Crystal record: NaLiAg2Sr2S4 (Cm)

This crystal was modelled from Li2SrSe2 (P-3m1; itself a constructed crystal) by replacing 25% of the Li by Na in an ordered pattern, then replacing Se by S, then replacing 66.7% of the Li by Ag in an ordered pattern.

Method
The geometry is from r2SCAN (500 eV cutoff) under symmetry constraints. Single-point runs followed with the hybrid HSE06. Values from PBEsol follow a separate relaxation.

Computing times, on virtual CPUs of a shared AMD EPYC server
Method | k-points | One run
r2SCAN | 6×4×6 | 1.7 min on 1 CPU
PBEsol | 6×4×6 | 75 s on 1 CPU
HSE06 | 3×2×3 | 51 s on 1 CPU
HISS+SOC | 3×2×3 | 3.2 min on 2 CPUs
One run is the wall time to compute the 10-atom cell from scratch, at fixed geometry with those k-points, plus any analysis of its bands, orbitals and charges, which differs between methods.

The formation energy's elemental references include the S8 molecule.

Properties
Band gap (eV): r2SCAN gives 1.98, HSE06 gives 2.59, PBEsol gives 1.45
Formation energy (eV/atom): r2SCAN gives −1.446, PBEsol gives −1.266
Volume per atom (Å³): r2SCAN gives 22.32, PBEsol gives 21.46
Mean static permittivity: r2SCAN gives 10.8, PBEsol gives 11.5
Bulk modulus (GPa): PBEsol gives 54

In r2SCAN the gap is direct in this ordered cell; the valence edge is mainly S p and Ag d; the conduction edge is mainly Ag s and S s.

Stability
At 0 K, r2SCAN finds no imaginary vibration at the zone centre. Its r2SCAN energy of mixing from NaLi3Sr2S4 and NaAg3Sr2S4 in the Cm structure is −5 meV/atom.

Structure
The crystal is monoclinic (Cm). Its primitive cell in fractional coordinates:
a, b, c = 4.297, 7.447, 8.194 Å; α, β, γ = 117.03°, 105.2°, 90°
Na 0.8112 0.144 0.6223
Li 0.3109 0.6474 0.6218
Ag 0.1863 0.8488 0.3726
Ag 0.6878 0.3595 0.3757
S 0.6202 0.9523 0.2404
S 0.1251 0.4585 0.2501
S 0.3785 0.0326 0.7571
S 0.876 0.5532 0.7519
Sr 0.0028 0.0014 0.0056
Sr 0.5012 0.5024 0.0025